Relaxed structures from a DFT study of the reaction NH2* + H* → NH3(g) (recombinative desorption) at two neighbouring top atoms (Ga-NH2 and Ga-H) on otherwise H-covered Al0.25Ga0.75N(0001)

They can include metastable forms and reference structures, such as a clean host or a free molecule. Learned potentials proposed many of the starting structures, and made any amorphous part.

A slab (Al12B3F9Ga36H19N49), relaxed in r2SCAN+rVV10 with the first 45 atoms held:
128
Lattice="10.9418 0 0 -5.4709 9.4759 0 0 0 25" pbc="T T F"
F 3.07 1.156 6
F 8.406 2.08 6
F -0.534 3.081 6
F -2.401 4.314 6
F 2.935 5.239 6
F 4.937 6.24 6
F 3.07 7.473 6
F -2.536 8.398 6
F -0.534 9.398 6
B 3.647 0 6.457
B -1.824 3.159 6.457
B 3.647 6.317 6.457
H 9.118 0 6.987
H 0.912 1.579 6.987
H 6.383 1.579 6.987
H 3.647 3.159 6.987
H 0.912 4.738 6.987
H 6.383 4.738 6.987
H -1.824 6.317 6.987
H -4.559 7.897 6.987
H 0.912 7.897 6.987
N 3.647 0 7.997
N 9.118 0 7.997
N 0.912 1.579 7.997
N 6.383 1.579 7.997
N -1.824 3.159 7.997
N 3.647 3.159 7.997
N 0.912 4.738 7.997
N 6.383 4.738 7.997
N -1.824 6.317 7.997
N 3.647 6.317 7.997
N -4.559 7.897 7.997
N 0.912 7.897 7.997
Ga 1.824 0 8.622
Ga 7.295 0 8.622
Ga -0.912 1.579 8.622
Al 4.559 1.579 8.622
Ga 1.824 3.159 8.622
Ga 7.294 3.159 8.622
Ga -0.912 4.738 8.622
Al 4.559 4.738 8.622
Al -3.647 6.317 8.622
Ga 1.824 6.317 8.622
Ga -0.912 7.897 8.622
Ga 4.559 7.897 8.622
N 4.612 1.58 10.51
N 1.819 3.149 10.548
N 4.558 4.745 10.499
N 7.269 6.354 10.51
N 7.324 0.026 10.557
N 10.007 1.536 10.57
N 7.267 3.136 10.569
N -0.919 4.744 10.565
N 1.825 6.324 10.567
N -0.899 7.887 10.555
N 4.58 7.932 10.592
N -3.673 9.435 10.561
Ga 0.905 1.559 11.199
Al 6.403 1.567 11.158
Ga 3.66 3.159 11.177
Ga 9.112 3.151 11.195
Ga 0.909 4.739 11.21
Ga 6.375 4.748 11.195
Ga -1.838 6.33 11.216
Ga 3.657 6.321 11.211
Ga 0.915 7.911 11.221
Al 6.378 7.896 11.19
Ga -1.826 9.472 11.168
Al 3.644 9.466 11.184
N 6.445 1.528 13.029
N 0.915 1.581 13.127
N 3.665 3.189 13.108
N 6.321 4.745 13.142
N 0.934 4.775 13.142
N -4.557 7.892 13.078
N -1.828 9.471 13.1
N 3.606 9.457 13.066
N -1.819 3.179 13.151
N -1.834 6.341 13.156
N 3.625 6.265 13.204
N 0.939 7.898 13.163
Ga 10.025 1.542 13.728
Ga 4.609 1.574 13.656
Ga 7.255 3.149 13.73
Al 1.795 6.329 13.748
Ga 4.572 7.914 13.745
Al 1.833 9.467 13.746
Ga 1.827 3.159 13.786
Al 4.552 4.699 13.777
Ga -0.891 4.782 13.781
Ga 7.276 6.321 13.826
Ga -0.914 7.925 13.839
Ga -3.647 9.469 13.793
N 4.673 1.589 15.525
N 1.859 9.43 15.612
N 1.81 0.02 15.726
N 9.986 1.524 15.675
N 1.791 3.17 15.716
N 7.287 3.174 15.686
N 4.52 4.67 15.732
N 1.753 6.326 15.652
N 7.285 6.315 15.738
N 4.553 7.927 15.714
N -0.852 4.771 15.756
N -0.906 7.965 15.804
Ga -1.807 3.17 15.982
Ga 3.612 6.315 15.976
Ga 3.646 0.155 16.315
Ga 3.617 2.989 16.308
Ga 6.438 1.532 16.354
Ga 0.855 1.581 16.441
Al 0.953 4.743 16.388
Al 0.928 7.936 16.359
Al 3.6 9.463 16.359
Ga 6.385 4.744 16.473
Ga -1.838 6.36 16.507
Ga -4.546 7.9 16.482
N 3.518 1.593 17.829
H 9.072 0.035 17.946
H 6.377 1.547 17.909
H 1.015 7.938 17.946
H 0.72 1.619 17.985
H 1.097 4.738 17.975
H 6.327 4.668 18.021
H -4.564 7.915 18.031
H -1.857 6.299 18.054
H 4.38 1.594 18.371
H 2.741 1.599 18.484

A slab (Al12B3F9Ga36H16N48), relaxed in r2SCAN+rVV10 with the first 45 atoms held:
124
Lattice="10.9418 0 0 -5.4709 9.4759 0 0 0 25" pbc="T T F"
F 3.07 1.156 6
F 8.406 2.08 6
F -0.534 3.081 6
F -2.401 4.314 6
F 2.935 5.239 6
F 4.937 6.24 6
F 3.07 7.473 6
F -2.536 8.398 6
F -0.534 9.398 6
B 3.647 0 6.457
B -1.824 3.159 6.457
B 3.647 6.317 6.457
H 9.118 0 6.987
H 0.912 1.579 6.987
H 6.383 1.579 6.987
H 3.647 3.159 6.987
H 0.912 4.738 6.987
H 6.383 4.738 6.987
H -1.824 6.317 6.987
H -4.559 7.897 6.987
H 0.912 7.897 6.987
N 3.647 0 7.997
N 9.118 0 7.997
N 0.912 1.579 7.997
N 6.383 1.579 7.997
N -1.824 3.159 7.997
N 3.647 3.159 7.997
N 0.912 4.738 7.997
N 6.383 4.738 7.997
N -1.824 6.317 7.997
N 3.647 6.317 7.997
N -4.559 7.897 7.997
N 0.912 7.897 7.997
Ga 1.824 0 8.622
Ga 7.295 0 8.622
Ga -0.912 1.579 8.622
Al 4.559 1.579 8.622
Ga 1.824 3.159 8.622
Ga 7.294 3.159 8.622
Ga -0.912 4.738 8.622
Al 4.559 4.738 8.622
Al -3.647 6.317 8.622
Ga 1.824 6.317 8.622
Ga -0.912 7.897 8.622
Ga 4.559 7.897 8.622
N 4.611 1.58 10.518
N 4.558 4.74 10.504
N 7.267 6.353 10.501
N 7.323 0.036 10.562
N 10.009 1.536 10.566
N 1.824 3.148 10.554
N 7.267 3.126 10.574
N -0.924 4.735 10.558
N 1.823 6.325 10.557
N -0.899 7.891 10.56
N 4.576 7.94 10.585
N -3.668 9.437 10.565
Ga 3.647 0.002 11.183
Al 9.115 -0.001 11.192
Ga 0.899 1.559 11.201
Al 6.395 1.569 11.182
Ga 9.113 3.141 11.207
Ga 3.662 3.153 11.191
Ga 0.904 4.742 11.199
Ga 6.386 4.743 11.186
Ga -1.84 6.321 11.198
Ga 3.655 6.328 11.192
Ga 0.925 7.916 11.21
Al 6.376 7.894 11.179
N 6.418 1.532 13.075
N 0.908 1.581 13.124
N 3.674 3.185 13.147
N 6.344 4.74 13.125
N 0.918 4.786 13.123
N -1.839 6.323 13.128
N 0.96 7.902 13.146
N 6.376 7.883 13.057
N -1.82 9.475 13.136
N 3.603 9.471 13.074
N -1.819 3.162 13.159
N 3.622 6.275 13.172
Ga 4.604 1.572 13.72
Al 4.576 4.74 13.718
Al 1.799 6.325 13.735
Ga 4.566 7.924 13.731
Ga 10.037 1.537 13.803
Ga 7.267 3.15 13.764
Ga 1.787 3.169 13.777
Ga -0.904 4.766 13.783
Ga 7.279 6.325 13.815
Ga -0.886 7.877 13.77
Ga -3.683 9.462 13.787
Al 1.837 9.473 13.771
N 1.764 6.338 15.635
N 1.839 9.447 15.636
N 10.012 1.51 15.738
N 4.59 1.579 15.723
N 1.784 3.238 15.694
N 7.282 3.157 15.719
N 4.577 4.739 15.655
N -0.866 4.755 15.745
N 7.295 6.306 15.72
N -0.858 7.882 15.726
N 4.551 7.938 15.69
N -3.673 9.441 15.712
Ga -1.786 3.133 16.03
Ga 3.596 3.152 16.029
Ga 3.613 6.345 15.953
Ga -1.85 9.45 16.047
Al 0.934 4.767 16.393
Al 0.946 7.927 16.358
Al 3.614 9.47 16.378
Ga 6.452 1.529 16.469
Ga 6.412 4.75 16.474
Ga -1.837 6.323 16.489
Ga 6.381 7.88 16.483
Ga 0.963 1.579 16.871
H 0.956 7.926 17.942
H 6.381 1.554 18.011
H 6.288 4.698 18.015
H 1.048 4.847 17.973
H -1.851 6.334 18.034
H 6.319 7.817 18.024
H 3.557 9.408 17.963
